Relaxed point defects in NaTaSb2 (R-3m)

Each is one defect in a periodic cell, named by the atoms that it adds and removes. Nearby atoms may have rearranged, and its site needn't be the most stable one. Unless it was free, the lattice is the bulk crystal's, which may come from another functional.

One Na vacancy (Na11Sb24Ta12), relaxed in r2SCAN+rVV10:
47
Lattice="5.354 -9.2734 0 1.7847 7.2127 8.7978 -12.4927 17.5165 17.5956" pbc="T T T"
Na 3.623 -6.275 0
Na 1.731 -2.999 0
Ta 3.562 -4.126 4.388
Ta 1.78 -1.035 4.41
Ta -0.006 2.059 4.41
Sb 1.799 -3.096 6.325
Sb 5.372 -3.081 6.307
Sb -0.004 -0.003 6.331
Sb 3.575 -0.002 6.315
Sb -1.781 3.106 6.325
Sb 1.786 3.097 6.315
Na 1.798 1.038 8.793
Na -1.797 1.052 8.798
Na -3.569 4.122 8.798
Na 0.073 4.242 8.794
Na -5.342 7.191 8.798
Na -1.644 7.216 8.794
Sb 0.017 2.077 11.268
Sb 3.565 2.058 11.282
Sb -1.777 5.157 11.276
Sb 1.784 5.169 11.285
Sb -3.547 8.25 11.268
Sb 0.015 8.234 11.285
Ta 1.778 3.088 13.214
Ta -3.563 6.187 13.179
Ta 0.003 6.184 13.212
Ta -5.357 9.272 13.181
Ta -1.791 9.269 13.214
Ta -7.132 12.368 13.179
Sb -5.369 7.221 15.108
Sb -1.807 7.206 15.125
Sb -7.138 10.287 15.108
Sb -3.577 10.299 15.118
Sb -8.919 13.398 15.111
Sb -5.371 13.379 15.125
Na -3.71 8.24 17.599
Na -5.427 11.214 17.599
Na -7.152 14.417 17.6
Sb -3.573 12.35 20.069
Sb -7.14 12.359 20.079
Sb -8.929 15.458 20.079
Sb -5.35 15.458 20.063
Sb -10.726 18.536 20.087
Sb -7.153 18.551 20.069
Ta -5.348 13.396 21.983
Ta -7.134 16.491 21.983
Ta -8.916 19.582 22.005

One Ta vacancy (Na12Sb24Ta11), relaxed in r2SCAN+rVV10:
47
Lattice="5.354 -9.2734 0 1.7847 7.2127 8.7978 -12.4927 17.5165 17.5956" pbc="T T T"
Na 3.569 -6.199 0.077
Na 1.77 -3.083 0.077
Ta 3.569 -4.122 4.399
Ta 1.76 -0.988 4.399
Ta 0.025 2.018 4.399
Sb 1.774 -3.113 6.304
Sb 5.417 -3.055 6.267
Sb 0.012 0.007 6.35
Sb 3.58 -0.002 6.34
Sb -1.809 3.093 6.304
Sb 1.788 3.102 6.34
Na 0.015 4.114 8.721
Na -1.784 7.23 8.721
Na -1.769 1.038 8.823
Na -5.339 7.223 8.823
Na 1.744 1.007 8.902
Sb -1.645 5.232 11.095
Sb 3.506 2.024 11.328
Sb 1.781 5.141 11.256
Sb -0.011 8.245 11.256
Sb -0.155 2.098 11.383
Sb -3.614 8.09 11.383
Ta 1.739 3.152 13.204
Ta -3.387 5.866 13.197
Ta 0.046 6.209 13.189
Ta -1.754 9.203 13.204
Ta -7.321 12.681 13.197
Sb -3.921 10.101 14.949
Sb -5.199 7.175 15.01
Sb -7.094 10.457 15.01
Sb -1.779 7.186 15.124
Sb -5.374 13.413 15.124
Sb -9.063 13.314 15.299
Na -7.098 8.266 17.492
Na -1.892 11.272 17.488
Na -3.585 8.235 17.571
Na -5.369 11.324 17.571
Na -7.032 14.487 17.703
Sb -10.72 18.54 20.044
Sb -3.549 12.346 20.068
Sb -7.128 12.386 20.089
Sb -8.899 15.454 20.089
Sb -7.144 18.574 20.068
Sb -5.003 15.659 20.243
Ta -5.308 13.334 21.988
Ta -7.169 16.556 21.988
Ta -8.969 19.551 22.003

One Sb vacancy (Na12Sb23Ta12), relaxed in r2SCAN+rVV10:
47
Lattice="5.354 -9.2734 0 1.7847 7.2127 8.7978 -12.4927 17.5165 17.5956" pbc="T T T"
Ta 1.52 -0.858 4.313
Ta 0.017 1.745 4.313
Ta 3.586 -4.112 4.45
Sb 5.358 -3.089 6.345
Sb 1.735 -2.945 6.267
Sb 3.408 -0.05 6.298
Sb -1.683 2.975 6.267
Sb 1.661 2.976 6.298
Na -3.538 4.14 8.781
Na -0.048 4.115 8.774
Na -1.814 7.175 8.774
Na 1.774 7.207 8.828
Na 1.858 1.073 8.854
Sb 1.781 5.038 11.156
Sb -0.101 8.297 11.156
Sb -0.031 2.065 11.285
Sb 3.645 2.104 11.29
Sb -1.776 5.157 11.33
Sb -3.581 8.214 11.285
Ta 0.138 6.262 13.071
Ta 1.776 3.102 13.166
Ta -3.619 6.166 13.22
Ta -5.292 9.309 13.228
Ta -1.779 9.26 13.166
Ta -7.178 12.33 13.22
Sb -5.375 7.242 15.141
Sb -1.664 7.171 15.062
Sb -7.124 10.271 15.141
Sb -3.498 10.345 15.111
Sb -8.949 13.38 15.114
Sb -5.33 13.52 15.062
Na -3.526 8.217 17.522
Na -5.355 11.385 17.522
Na -0.046 8.246 17.6
Na -3.59 14.383 17.6
Na -7.184 14.399 17.673
Sb -10.615 18.601 19.927
Sb -3.606 12.347 20.095
Sb -5.364 15.45 20.144
Sb -7.172 18.524 20.095
Sb -7.136 12.284 20.167
Sb -8.991 15.499 20.167
Ta -5.345 13.379 22.038
Ta -7.148 16.502 22.038
Ta -8.983 19.543 21.989
Na -7.136 18.548 26.331
Na -8.921 21.64 26.331
